Relaxed structures: R-3 CaPtF6(01-12) on P-3m1 BaMg2As2(0001)

4 cells of CaPtF6(01-12) on 7 of BaMg2As2(0001), with [4-1-3-1] along [5-4-10]; the film is strained by +2.3% and +1.0% in the plane and +0.8% along its normal. The learned potential PET-MAD placed the film on the substrate, for up to three pairs of terminations. DFT then relaxed up to 6 Å on each side of the interface, with the rest of the substrate held and the rest of the film rigid, and the same atoms of each slab alone.

The interface (42 As, 21 Ba, 20 Ca, 120 F, 42 Mg and 20 Pt atoms), relaxed in r2SCAN+rVV10:
265
Lattice="-2.234 11.6083 0 -8.9361 -7.7389 0 0 0 56" pbc="T T F"
Mg -8.941 -2.578 7.24
Mg -4.473 -2.578 7.24
Mg -6.707 1.292 7.24
Mg -2.239 1.292 7.24
Mg -8.941 5.161 7.24
Mg -4.473 5.161 7.24
Mg -2.239 9.03 7.24
As -8.939 -5.159 7.817
As -6.705 -1.289 7.817
As -2.237 -1.289 7.817
As -8.939 2.58 7.817
As -4.471 2.58 7.817
As -6.705 6.449 7.817
As -2.237 6.449 7.817
Ba -8.934 -7.734 10.014
Ba -6.7 -3.865 10.014
Ba -8.934 0.005 10.014
Ba -4.466 0.005 10.014
Ba -6.7 3.874 10.014
Ba -2.232 3.874 10.014
Ba -4.466 7.744 10.014
As -8.936 -2.58 12.12
As -4.468 -2.58 12.12
As -6.702 1.29 12.12
As -2.234 1.29 12.12
As -8.936 5.159 12.12
As -4.468 5.159 12.12
As -2.234 9.029 12.12
Mg -8.936 -5.159 12.918
Mg -6.702 -1.29 12.918
Mg -2.234 -1.29 12.918
Mg -8.936 2.58 12.918
Mg -4.468 2.58 12.918
Mg -6.702 6.449 12.918
Mg -2.234 6.449 12.918
Mg -8.936 -2.58 14.816
Mg -4.468 -2.58 14.816
Mg -6.702 1.29 14.816
Mg -2.234 1.29 14.816
Mg -8.936 5.159 14.816
Mg -4.468 5.159 14.816
Mg -2.234 9.029 14.816
As -8.936 -5.159 15.614
As -6.702 -1.29 15.614
As -2.234 -1.29 15.614
As -8.936 2.58 15.614
As -4.468 2.58 15.614
As -6.702 6.449 15.614
As -2.234 6.449 15.614
Ba -6.702 -3.869 17.731
Ba -8.936 0 17.731
Ba -4.468 0 17.731
Ba 0 0 17.731
Ba -6.702 3.869 17.731
Ba -2.234 3.869 17.731
Ba -4.468 7.739 17.731
As -8.936 -2.58 19.849
As -4.468 -2.58 19.849
As -6.702 1.29 19.849
As -2.234 1.29 19.849
As -8.936 5.159 19.849
As -4.468 5.159 19.849
As -2.234 9.029 19.849
Mg -8.936 -5.159 20.647
Mg -6.702 -1.29 20.647
Mg -2.234 -1.29 20.647
Mg -8.936 2.58 20.647
Mg -4.468 2.58 20.647
Mg -6.702 6.449 20.647
Mg -2.234 6.449 20.647
Mg -8.936 -2.58 22.544
Mg -4.468 -2.58 22.544
Mg -6.702 1.29 22.544
Mg -2.234 1.29 22.544
Mg -8.936 5.159 22.544
Mg -4.468 5.159 22.544
Mg -2.234 9.029 22.544
As -8.936 -5.159 23.343
As -6.702 -1.29 23.343
As -2.234 -1.29 23.343
As -8.936 2.58 23.343
As -4.468 2.58 23.343
As -6.702 6.449 23.343
As -2.234 6.449 23.343
Ba -8.93 -7.689 25.206
Ba -4.489 -0.012 25.377
Ba -6.655 -3.871 25.501
Ba -2.315 3.914 25.51
Ba -8.973 0.081 25.636
Ba -6.662 3.854 25.631
Ba -4.418 7.737 25.628
F -2.233 7.752 27.151
As -8.916 -2.586 27.379
As -4.527 -2.429 27.536
As -6.505 1.268 27.467
As -1.988 1.218 27.576
As -4.575 5.187 27.789
As -9.265 4.789 27.874
Mg -6.834 -1.276 28.439
Mg -2.165 6.245 28.446
Mg -8.909 -4.795 28.594
As -0.185 0.124 28.663
Mg -3.839 -0.288 28.913
Mg -5.994 7.106 28.888
Mg -5.096 2.78 29.239
F -8.974 0.994 29.369
Mg -8.299 2.776 29.678
F -4.689 0.927 30.108
F -2.544 -0.949 30.157
F -2.37 5.327 30.247
F -7.229 6.855 30.265
F -7.21 -1.284 30.384
F -8.915 -4.328 30.512
F -6.58 2.727 30.57
Pt -9.059 -0.496 30.677
Pt -2.015 3.385 30.692
F -3.964 3.236 30.854
F -1.952 7.888 30.922
F -9.467 3.381 31.011
F -4.645 -2.184 31.238
F -1.734 1.532 31.202
F -4.495 8.204 31.276
F -5.138 5.503 31.829
F -6.825 -5.463 31.878
Pt -2.924 -1.674 31.921
Pt -7.089 5.754 31.905
Ca -8.693 -6.947 32.019
F -9.264 -1.924 32.055
Ca -3.207 6.46 32.077
Ca -5.486 1.383 32.231
Ca -7.527 -3.372 32.365
F -3.71 -0.024 32.561
F -3.421 10.578 32.612
F -7.233 0.463 33.145
F -9.082 -4.802 33.241
F -6.892 4.609 33.502
F -3.139 -2.442 33.675
F -5.921 -2.227 33.688
F -4.114 2.644 33.699
F -9.631 4.611 33.78
F -2.321 7.615 33.761
F -3.73 5.576 34.667
F -7.111 -4.134 34.805
F -5.348 0.649 34.844
F -9.835 -2.317 34.861
F -2.511 0.636 34.929
F -8.169 2.508 34.934
F -6.566 7.285 34.906
F -2.039 10.308 34.936
Ca -7.601 0.352 35.328
Ca -9.316 -4.53 35.445
Ca -2.008 -1.558 35.433
Ca -5.967 5.167 35.428
Pt -5.654 -3.008 35.455
Pt -3.954 1.834 35.465
Pt -9.543 3.756 35.486
Pt -2.282 6.683 35.459
F -8.709 -6.624 36.045
F -7.033 -1.787 36.045
F -5.358 3.05 36.045
F -3.682 7.887 36.045
F -4.22 -1.819 36.069
F -9.805 0.115 36.069
F -2.545 3.017 36.069
F -8.13 4.952 36.069
F -5.543 -3.869 37.189
F -3.868 0.968 37.189
F -9.453 2.903 37.189
F -2.192 5.805 37.189
F -8.713 -3.822 37.522
F -1.452 -0.92 37.522
F -7.037 1.015 37.522
F -5.362 5.851 37.522
F -8.359 -1.034 38.647
F -1.098 1.869 38.647
F -6.683 3.803 38.647
F -5.008 8.64 38.647
F -7.225 -5.897 38.668
F -5.55 -1.06 38.668
F -3.874 3.777 38.668
F -2.199 8.614 38.668
Pt -8.622 -4.68 39.265
Ca -4.993 -3.228 39.264
Pt -6.947 0.157 39.265
Ca -3.317 1.609 39.264
Ca -8.902 3.544 39.264
Pt -5.271 4.994 39.265
Ca -1.642 6.446 39.264
Pt -3.596 9.831 39.265
F -7.207 -3.493 39.885
F -2.759 -0.559 39.861
F -5.531 1.343 39.885
F -8.344 1.376 39.861
F -1.083 4.278 39.861
F -6.668 6.212 39.861
F -3.855 6.18 39.885
F -2.18 11.017 39.885
F -8.529 -5.543 41.005
F -6.854 -0.706 41.005
F -5.178 4.131 41.005
F -3.503 8.968 41.005
F -4.438 -2.594 41.337
F -10.023 -0.66 41.337
F -2.763 2.242 41.337
F -8.348 4.177 41.337
F -5.76 -4.642 42.463
F -8.536 -2.734 42.484
F -4.085 0.194 42.463
F -1.275 0.168 42.484
F -9.669 2.129 42.463
F -6.86 2.103 42.484
F -2.409 5.031 42.463
F -5.185 6.939 42.484
Ca -7.979 -4.902 43.079
Pt -4.348 -3.452 43.08
Pt -9.933 -1.517 43.08
Ca -6.303 -0.065 43.079
Pt -2.672 1.385 43.08
Pt -8.258 3.32 43.08
Ca -4.628 4.771 43.079
Ca -2.952 9.608 43.079
F -2.905 -2.293 43.695
F -5.72 -2.199 43.669
F -8.49 -0.359 43.695
F -1.229 2.543 43.695
F -4.044 2.638 43.669
F -6.814 4.478 43.695
F -9.629 4.572 43.669
F -2.369 7.475 43.669
F -9.87 -2.417 44.801
F -2.609 0.485 44.801
F -8.194 2.42 44.801
F -6.519 7.257 44.801
F -7.391 -4.233 45.156
F -5.716 0.604 45.156
F -4.04 5.441 45.156
F -2.365 10.278 45.156
F -4.335 -1.565 46.335
F -9.92 0.369 46.335
F -2.66 3.272 46.335
F -8.245 5.206 46.335
F -8.835 -6.208 46.375
F -7.16 -1.371 46.375
F -5.484 3.466 46.375
F -3.808 8.303 46.375
Ca -9.327 -1.756 46.814
Ca -2.067 1.146 46.814
Ca -7.652 3.081 46.814
Ca -5.976 7.918 46.814
Pt -7.334 -5.107 46.931
Pt -5.659 -0.27 46.931
Pt -3.983 4.567 46.931
Pt -2.307 9.403 46.931
F -5.844 -3.993 47.488
F -8.651 -3.796 47.531
F -1.39 -0.894 47.531
F -4.169 0.844 47.488
F -6.975 1.041 47.531
F -9.754 2.779 47.488
F -2.493 5.681 47.488
F -5.3 5.878 47.531
F -7.297 -5.985 48.621
F -5.621 -1.148 48.621
F -3.946 3.689 48.621
F -2.271 8.526 48.621

The strained slab of R-3 CaPtF6(01-12) alone (20 Ca, 120 F and 20 Pt atoms), relaxed in r2SCAN+rVV10:
160
Lattice="-2.234 11.6083 0 -8.9361 -7.7389 0 0 0 32" pbc="T T F"
F -2.909 -0.382 6.67
F -8.495 1.553 6.67
F -1.234 4.455 6.67
F -6.819 6.389 6.67
F -8.816 -5.485 7.742
F -7.14 -0.648 7.742
F -5.464 4.188 7.742
F -3.789 9.025 7.742
F -4.364 -2.37 7.794
F -9.949 -0.436 7.794
F -2.689 2.466 7.794
F -8.274 4.401 7.794
Ca -6.467 -2.697 8.44
Pt -2.866 -1.27 8.352
Pt -8.45 0.665 8.352
Ca -4.791 2.139 8.44
Pt -1.19 3.567 8.352
Ca -10.376 4.074 8.44
Pt -6.775 5.501 8.352
Ca -3.116 6.976 8.44
F -8.618 -3.077 8.911
F -1.357 -0.175 8.911
F -6.942 1.759 8.911
F -5.266 6.596 8.911
F -5.855 -4.804 8.957
F -4.18 0.033 8.957
F -9.765 1.968 8.957
F -2.504 4.87 8.957
F -2.8 -2.169 10.112
F -8.385 -0.235 10.112
F -1.124 2.668 10.112
F -6.71 4.602 10.112
F -5.91 -2.049 10.472
F -4.235 2.788 10.472
F -9.82 4.722 10.472
F -2.559 7.624 10.472
F -7.281 -4.098 11.599
F -2.793 0.645 11.621
F -5.606 0.739 11.599
F -8.378 2.58 11.621
F -1.118 5.482 11.621
F -3.93 5.576 11.599
F -6.703 7.417 11.621
F -2.254 10.413 11.599
Ca -9.487 -4.415 12.167
Pt -5.84 -2.937 12.197
Ca -2.226 -1.513 12.167
Ca -7.811 0.422 12.167
Pt -4.164 1.9 12.197
Pt -9.749 3.834 12.197
Ca -6.136 5.259 12.167
Pt -2.489 6.736 12.197
F -8.909 -6.556 12.778
F -4.421 -1.752 12.802
F -7.234 -1.719 12.778
F -10.006 0.183 12.802
F -5.558 3.118 12.778
F -2.745 3.085 12.802
F -8.33 5.02 12.802
F -3.883 7.954 12.778
F -5.744 -3.801 13.922
F -4.068 1.036 13.922
F -9.653 2.971 13.922
F -2.393 5.873 13.922
F -8.913 -3.755 14.254
F -1.652 -0.853 14.254
F -7.237 1.082 14.254
F -5.562 5.919 14.254
F -7.426 -5.829 15.4
F -8.559 -0.966 15.38
F -5.75 -0.992 15.4
F -1.299 1.936 15.38
F -4.074 3.844 15.4
F -6.884 3.871 15.38
F -5.208 8.708 15.38
F -2.399 8.681 15.4
Pt -8.823 -4.612 15.997
Ca -5.193 -3.16 15.996
Pt -7.147 0.225 15.997
Ca -3.518 1.677 15.996
Ca -9.103 3.611 15.996
Pt -5.472 5.061 15.997
Ca -1.842 6.513 15.996
Pt -3.796 9.898 15.997
F -7.407 -3.426 16.617
F -2.959 -0.491 16.593
F -8.544 1.443 16.593
F -5.731 1.411 16.617
F -1.284 4.345 16.593
F -4.056 6.248 16.617
F -6.869 6.28 16.593
F -2.38 11.085 16.617
F -8.73 -5.475 17.737
F -7.054 -0.638 17.737
F -5.379 4.198 17.737
F -3.703 9.035 17.737
F -4.638 -2.527 18.07
F -10.223 -0.592 18.07
F -2.963 2.31 18.07
F -8.548 4.245 18.07
F -5.96 -4.575 19.195
F -8.736 -2.667 19.216
F -1.476 0.235 19.216
F -4.285 0.262 19.195
F -9.87 2.197 19.195
F -7.061 2.17 19.216
F -2.609 5.099 19.195
F -5.385 7.007 19.216
Ca -8.179 -4.834 19.812
Pt -4.548 -3.384 19.813
Pt -10.133 -1.45 19.813
Ca -6.504 0.002 19.812
Pt -2.873 1.453 19.813
Pt -8.458 3.387 19.813
Ca -4.828 4.839 19.812
Ca -3.153 9.676 19.812
F -3.105 -2.226 20.427
F -5.92 -2.131 20.401
F -8.69 -0.291 20.427
F -1.43 2.611 20.427
F -4.245 2.706 20.401
F -7.015 4.546 20.427
F -9.83 4.64 20.401
F -2.569 7.542 20.401
F -2.809 0.553 21.534
F -8.394 2.488 21.534
F -1.134 5.39 21.534
F -6.719 7.324 21.534
F -7.592 -4.165 21.888
F -5.916 0.672 21.888
F -4.241 5.509 21.888
F -2.565 10.345 21.888
F -9.036 -6.14 23.108
F -4.535 -1.498 23.068
F -7.36 -1.303 23.108
F -10.12 0.437 23.068
F -2.86 3.339 23.068
F -5.684 3.534 23.108
F -8.445 5.274 23.068
F -4.009 8.371 23.108
Ca -9.527 -1.688 23.547
Ca -2.267 1.214 23.547
Ca -7.852 3.149 23.547
Ca -6.176 7.986 23.547
Pt -7.535 -5.039 23.663
Pt -5.859 -0.203 23.663
Pt -4.184 4.634 23.663
Pt -2.508 9.471 23.663
F -6.045 -3.925 24.221
F -4.369 0.912 24.221
F -9.954 2.846 24.221
F -2.694 5.749 24.221
F -8.851 -3.728 24.264
F -1.591 -0.826 24.264
F -7.176 1.109 24.264
F -5.5 5.945 24.264
F -7.497 -5.917 25.354
F -5.822 -1.08 25.354
F -4.146 3.757 25.354
F -2.471 8.593 25.354
